Relaxed surfaces of BeGeAs2 (I-42d)

Miller indices refer to the conventional cell with roughly a = 5.5 Å, c = 10.9 Å. A slab's termination, or an adsorbate's site, needn't be the most stable one. Unless it was free, the lattice is the bulk crystal's, which may come from another functional.

A (110) slab (12 As, 6 Be and 6 Ge atoms), relaxed in r2SCAN:
24
Lattice="6.6335 0 0 -2.2368 6.245 0 0 0 23.6634" pbc="T T F"
As 3.304 2.472 6.837
As -1.207 5.416 6.874
Ge 3.119 0.238 7.457
Be 5.263 3.253 7.505
As 0.126 2.392 8.872
Be 2.294 3.021 8.868
Ge -2.19 6.205 8.956
As 2.199 5.28 9.055
As 3.316 2.21 10.733
Ge -1.044 3.078 10.907
Be 1.128 6.194 10.881
As -1.017 5.514 10.991
As 2.3 5.514 12.673
Ge 2.273 3.078 12.757
Be -2.189 6.194 12.782
As -0.001 2.21 12.931
As -1.117 5.28 14.608
Ge 1.127 6.205 14.708
As 3.443 2.392 14.791
Be -1.023 3.021 14.795
Ge 6.436 0.238 16.207
Be 1.947 3.253 16.158
As -0.013 2.472 16.826
As 2.11 5.416 16.79

A (112) slab (16 As, 8 Be and 8 Ge atoms), relaxed in r2SCAN with the first 16 atoms held:
32
Lattice="6.6335 0 0 0 7.6375 0 0 0 24.1366" pbc="T T F"
As 2.27 3.71 10.072
As 5.587 5.836 10.072
As 2.146 0.108 10.25
As 5.462 1.801 10.25
Be 0 0 10.942
Be 3.317 1.909 10.942
Ge 0 3.819 10.942
Ge 3.317 5.728 10.942
As 3.389 2.018 13.195
As 0.072 7.529 13.195
As 6.581 3.927 13.372
As 3.264 5.62 13.372
Ge 4.435 0 14.064
Ge 1.118 1.909 14.064
Be 4.435 3.819 14.064
Be 1.118 5.728 14.064
As 1.101 1.966 6.793
As 4.418 7.581 6.793
As 4.31 3.934 7.432
As 0.993 5.613 7.432
Be 2.145 3.736 7.732
Be 5.461 5.81 7.732
Ge 2.208 0.038 7.783
Ge 5.524 1.872 7.783
As 4.481 3.806 16.339
As 1.164 5.741 16.339
As 4.429 0.049 16.51
As 1.113 1.861 16.51
Be 5.549 1.941 16.676
Be 2.232 7.606 16.676
Ge 2.288 3.841 17.466
Ge 5.605 5.706 17.466

A (102) slab (24 As, 12 Be and 12 Ge atoms), relaxed in r2SCAN:
48
Lattice="5.4005 0 0 0 15.3083 0 0 0 23.6846" pbc="T T F"
As 1.301 3.902 6.839
As 1.406 7.638 6.832
As 1.248 11.337 6.849
As 1.212 15.271 6.872
Be 2.427 5.78 7.441
Be 2.413 9.515 7.448
Ge 2.437 1.904 7.509
Ge 2.388 13.246 7.482
Ge 0.136 7.664 8.846
As 4.148 9.678 8.824
Be 0.12 11.473 8.895
Be 0.066 15.292 8.942
Ge 0.066 3.876 8.97
As 3.98 5.781 8.984
As 4.287 13.375 8.966
As 4.173 1.806 9.128
As 1.427 0.102 10.755
Be 2.753 1.923 10.931
As 1.576 3.843 10.892
Be 2.781 5.76 10.908
Ge 2.789 9.552 10.862
As 1.273 11.471 10.859
Ge 2.776 13.387 10.909
As 1.402 7.553 10.958
As 4.103 5.867 12.726
Ge 0.076 0.033 12.775
As 3.974 1.948 12.826
Ge 0.089 3.867 12.822
Be 0.081 7.66 12.776
As 4.276 9.577 12.792
Be 0.053 11.496 12.754
As 4.127 13.318 12.929
As 1.473 11.613 14.557
As 1.587 0.044 14.718
As 1.279 7.638 14.7
Ge 2.767 9.544 14.714
Be 2.766 13.436 14.743
Be 2.82 1.947 14.789
Ge 2.837 5.756 14.839
As 1.448 3.741 14.86
Ge 5.088 0.174 16.203
Be 5.114 3.904 16.237
Be 5.128 7.639 16.244
Ge 5.137 11.516 16.176
As 3.948 2.082 16.835
As 4.002 9.518 16.845
As 3.912 13.457 16.812
As 4.106 5.782 16.853

A (116) slab (28 As, 14 Be and 14 Ge atoms), relaxed in r2SCAN with the first 24 atoms held:
56
Lattice="7.6375 0 0 0 12.6754 0 0 0 24.1595" pbc="T T F"
Ge 0 2.321 10.218
Be 3.819 2.321 10.218
Ge 1.909 8.659 10.218
Be 5.728 8.659 10.218
As 0.108 4.725 10.58
As 1.801 11.063 10.58
As 3.71 4.529 10.673
As 5.836 10.867 10.673
Be 1.909 5.207 11.852
Ge 5.728 5.207 11.852
Be 0 11.545 11.852
Ge 3.819 11.545 11.852
As 3.927 1.273 12.215
As 5.62 7.611 12.215
As 7.529 1.078 12.307
As 2.018 7.415 12.307
Ge 1.909 1.756 13.486
Be 5.728 1.756 13.486
Ge 0 8.094 13.486
Be 3.819 8.094 13.486
As 1.801 4.16 13.849
As 0.108 10.497 13.849
As 5.836 3.964 13.941
As 3.71 10.302 13.941
As 5.83 5.338 7.122
As 3.717 11.675 7.122
As 1.872 5.429 7.176
As 0.038 11.767 7.176
Ge 1.014 3.274 7.406
Ge 0.896 9.612 7.406
Be 6.338 3.298 7.516
Be 3.209 9.636 7.516
Ge 3.901 5.682 8.486
Be 7.589 5.749 8.485
Ge 5.646 12.02 8.486
Be 1.957 12.086 8.485
As 2.017 1.678 8.995
As 5.613 1.785 8.967
As 7.53 8.016 8.995
As 3.934 8.123 8.967
Be 0.064 4.503 15.139
Be 1.845 10.841 15.139
Ge 3.767 4.578 15.203
Ge 5.78 10.916 15.203
As 2.026 0.367 15.572
As 5.621 0.735 15.571
As 7.521 6.705 15.572
As 3.926 7.073 15.571
Ge 0.112 1.537 16.401
Be 3.693 1.534 16.38
Ge 1.798 7.874 16.401
Be 5.854 7.872 16.38
As 3.209 3.463 17.331
As 0.712 3.618 17.27
As 6.337 9.801 17.331
As 1.198 9.956 17.27

A (100) slab (16 As, 8 Be and 8 Ge atoms), relaxed in r2SCAN:
32
Lattice="5.4005 0 0 0 10.8481 0 0 0 25.0073" pbc="T T F"
As 2.063 1.614 7.032
As 3.718 3.509 7.07
Ge 0.131 2.543 8.461
Ge 3.158 10.653 8.513
Be 3.014 4.957 8.633
Be 4.767 8.864 8.85
As 3.973 6.84 9.51
As 1.231 9.661 9.745
As 1.437 4.085 9.822
As 4.169 1.341 10.097
Be 2.763 2.736 11.146
Ge 5.352 5.494 11.105
Ge 2.58 8.161 11.108
Be 0.075 0.024 11.252
As 1.43 1.389 12.38
As 3.913 4.079 12.514
As 4.188 9.503 12.493
As 1.27 6.813 12.627
Be 2.625 5.448 13.755
Ge 2.748 0.07 13.902
Ge 0.12 2.737 13.899
Be 5.338 8.16 13.862
As 3.932 6.765 14.91
As 1.263 9.509 15.186
As 1.469 4.237 15.262
As 4.128 1.416 15.497
Be 3.334 3.44 16.157
Be 5.087 10.381 16.375
Ge 4.943 5.229 16.495
Ge 2.57 7.967 16.547
As 4.383 8.933 17.937
As 0.637 7.038 17.975

A (111) slab (24 As, 12 Be and 12 Ge atoms), relaxed in r2SCAN with the first 19 atoms held:
48
Lattice="7.6375 0 0 -3.8187 11.5006 0 0 0 24.3581" pbc="T T F"
Be 0 6.384 10.204
Ge 3.819 6.384 10.204
As 3.927 1.949 10.552
As -0.108 1.877 10.756
Ge 1.909 3.192 11.104
Be 5.728 3.192 11.104
As -2.018 10.257 11.453
As 2.018 10.186 11.657
Be 0 0 12.005
Ge 3.819 0 12.005
As 0.108 7.065 12.353
As 3.71 6.993 12.557
Ge -1.909 8.308 12.905
Be 1.909 8.308 12.905
As 5.62 3.873 13.254
As 2.018 3.801 13.458
Ge 0 5.116 13.806
Be 3.819 5.116 13.806
As 0.108 0.681 14.154
As 3.713 3.074 6.84
As 0.085 3.111 6.852
As 1.838 11.427 7.702
Be 1.934 3.944 7.822
Ge 5.655 3.926 7.772
Be 3.933 1.283 8.32
As 2.081 0.019 8.352
Ge -0.022 1.193 8.375
As 3.875 8.243 8.641
As -0.126 8.306 9.174
Be -1.978 9.522 9.234
Ge 1.92 9.564 9.255
As 1.799 5.144 9.662
As 5.831 5.077 9.872
As 3.672 0.65 14.35
Ge 5.738 1.915 14.695
Be 1.866 1.967 14.766
As 1.868 8.975 15.103
Be 0.004 10.101 15.151
As -1.908 9 15.275
Ge 3.745 10.399 15.867
As 3.786 5.873 16.006
Be -1.937 6.916 16.024
As -0.078 5.767 16.162
Ge 3.723 3.643 16.839
Be -0.007 3.662 16.827
Ge 1.832 7.193 16.824
As 1.778 2.369 17.059
As 5.781 2.394 17.075

A (114) slab (20 As, 10 Be and 10 Ge atoms), relaxed in r2SCAN with the first 16 atoms held:
40
Lattice="7.6375 0 0 3.8187 9.3676 0 0 0 23.9755" pbc="T T F"
Ge 1.909 3.127 10.329
Be 5.728 3.127 10.329
As 9.439 5.557 10.267
As 5.836 5.381 10.392
Ge 3.819 6.254 11.435
Be 7.637 6.254 11.435
As 3.927 8.684 11.372
As 7.529 8.508 11.498
Be 1.909 0.014 12.541
Ge 5.728 0.014 12.541
As 5.62 2.444 12.478
As 2.018 2.267 12.603
Be 3.819 3.141 13.646
Ge 7.637 3.141 13.646
As 7.746 5.571 13.583
As 3.71 5.394 13.709
As 3.745 5.626 6.739
As 7.632 5.749 6.802
Ge 8.514 3.681 7.403
Be 3.17 3.705 7.492
As 5.63 8.681 7.886
Be 9.591 6.171 8.024
Ge 5.623 6.245 8.094
As 9.699 8.334 8.551
Be 0.091 0.061 9.133
Ge 7.567 9.338 9.14
As 7.521 2.337 9.215
As 3.939 2.432 9.152
As 5.792 8.678 14.698
Ge 5.774 6.243 14.801
Be 9.494 6.257 14.77
As 9.573 8.535 14.851
Be 0.048 0.055 15.346
As 7.554 2.175 15.946
As 3.95 2.484 15.851
Ge 7.643 9.305 16.292
Ge 1.865 3.496 16.487
Be 5.848 3.462 16.484
As 8.833 5.673 17.021
As 6.339 5.514 17.094

A (211) slab (20 As, 10 Be and 10 Ge atoms), relaxed in r2SCAN with the first 15 atoms held:
40
Lattice="6.6335 0 0 0.0384 10.1159 0 0 0 25.5263" pbc="T T F"
As 2.289 2.05 10.848
Ge 3.355 7.954 11.076
As 1.085 8.718 11.504
Ge 2.237 4.341 11.665
As 6.6 5.187 11.893
Be 1.118 0.729 12.254
As 5.606 1.411 12.415
Be 0.038 7.233 12.844
As 4.526 7.833 13.205
Ge 5.554 3.621 13.433
As 3.283 4.385 13.861
Ge 4.435 0.008 14.022
As 2.165 0.854 14.25
Be 3.355 6.512 14.612
As 1.21 7.194 14.773
Ge 4.663 3.768 6.973
As 2.204 3.718 7.07
As 1.001 0.004 7.536
As 6.54 6.366 8.201
Be 2.966 9.667 8.234
Be 1.878 5.472 8.42
Ge 1.155 2.221 8.676
As 5.481 2.897 9.112
Ge 0.14 8.529 9.214
As 4.541 9.522 9.641
Be 5.621 5.068 9.829
As 3.428 5.747 10.035
Be 4.428 1.504 10.499
Be 2.295 2.887 15.268
As 0.13 3.473 15.619
Ge 1.167 9.352 15.869
As 5.428 0.081 16.278
Ge 0.172 5.793 16.379
Be 5.184 2.3 16.616
As 4.57 6.623 16.595
Be 4.114 8.657 17.173
As 3.201 2.728 17.46
Ge 3.178 5.048 17.651
As 2.11 8.823 18.095
As 1.371 6.436 18.476

A (213) slab (24 As, 12 Be and 12 Ge atoms), relaxed in r2SCAN with the first 19 atoms held:
48
Lattice="6.6335 0 0 2.1984 11.8741 0 0 0 26.1445" pbc="T T F"
As 1.066 0.277 10.967
Be 4.435 10.232 11.161
As 4.507 2.166 11.298
Be 5.554 0.2 11.663
As 1.19 4.217 11.857
Ge 2.237 2.042 12.165
As 4.382 6.013 12.53
Ge 5.554 3.884 12.667
As 7.699 7.646 12.975
Be 2.237 5.726 13.169
As 4.507 9.535 13.306
Be 5.554 7.569 13.671
As 7.824 11.586 13.865
Ge 2.237 9.411 14.173
As 2.184 1.507 14.538
Ge 5.554 11.253 14.676
As 5.501 3.141 14.984
Be 6.672 1.221 15.178
As 2.309 5.029 15.315
As 2.348 11.017 7.185
As 5.714 8.763 7.34
As 3.463 1.144 7.654
Be 3.679 9.418 8.022
Ge 6.733 10.859 8.197
Ge 1.229 0.837 8.52
As 3.303 4.756 8.713
As 6.581 2.875 8.855
Be 4.367 2.745 8.998
As 6.487 6.995 9.023
Be 1.351 4.373 9.608
As 3.297 8.628 9.993
Ge 4.335 6.427 10.105
As 6.571 10.558 10.605
Ge 7.633 8.419 10.671
Be 3.324 3.071 15.643
As 5.535 7.077 15.856
Ge 6.684 4.958 16.112
As 2.225 8.731 16.667
Be 6.653 8.704 16.792
Ge 3.421 6.476 16.964
As 5.533 10.606 17.061
Be 3.349 10.541 17.268
As 6.538 0.522 17.409
As 3.28 2.626 17.932
Ge 0.929 2.508 18.219
Be 4.261 4.574 18.216
As 6.487 4.635 18.55
Ge 4.346 0.388 18.682

A (101) slab (24 As, 12 Be and 12 Ge atoms), relaxed in r2SCAN with the first 24 atoms held:
48
Lattice="6.6335 0 0 -2.2368 9.8656 0 0 0 29.008" pbc="T T F"
Be 4.435 0.98 11.18
Be 0 5.913 11.18
As 3.264 2.812 11.785
As -1.171 7.745 11.785
Be 1.118 2.458 12.389
Be 3.317 7.391 12.389
As 0.072 4.402 12.856
As 2.27 9.335 12.856
Ge 4.435 3.936 13.598
Ge 0 8.869 13.598
As 1.19 1.115 14.202
As 3.389 6.048 14.202
Ge 5.554 0.481 14.806
Ge 1.118 5.414 14.806
As 4.382 2.481 15.548
As -0.053 7.414 15.548
Be 2.237 1.959 16.015
Be 4.435 6.892 16.015
As 1.066 3.792 16.619
As 3.264 8.725 16.619
Be 5.554 3.438 17.223
Be 1.118 8.37 17.223
As 2.309 0.449 17.691
As 4.507 5.382 17.691
As 1.266 6.337 7.114
As 2.07 4.073 7.828
As 4.565 8.426 7.904
Be -0.752 6.638 7.987
Ge 2.325 7.846 8.783
Ge 0.215 3.192 9.1
As 3.499 0.166 9.225
As 5.437 5.051 9.397
Ge -0.955 9.308 9.876
Ge 3.181 4.496 10.043
As 0.001 1.415 10.679
As 2.121 6.496 10.793
Ge -2.162 9.841 18.441
Ge 2.249 4.875 18.465
As 5.58 2.056 19.004
As 1.09 7.011 19.075
Ge -1.225 6.44 19.727
Ge 3.479 0.99 19.757
Be 2.208 8.543 20.188
As 2.218 3.166 20.392
Be -0.037 3.295 20.52
As 4.393 8.567 20.512
Be 3.9 4.146 21.241
As -0.887 4.996 21.687
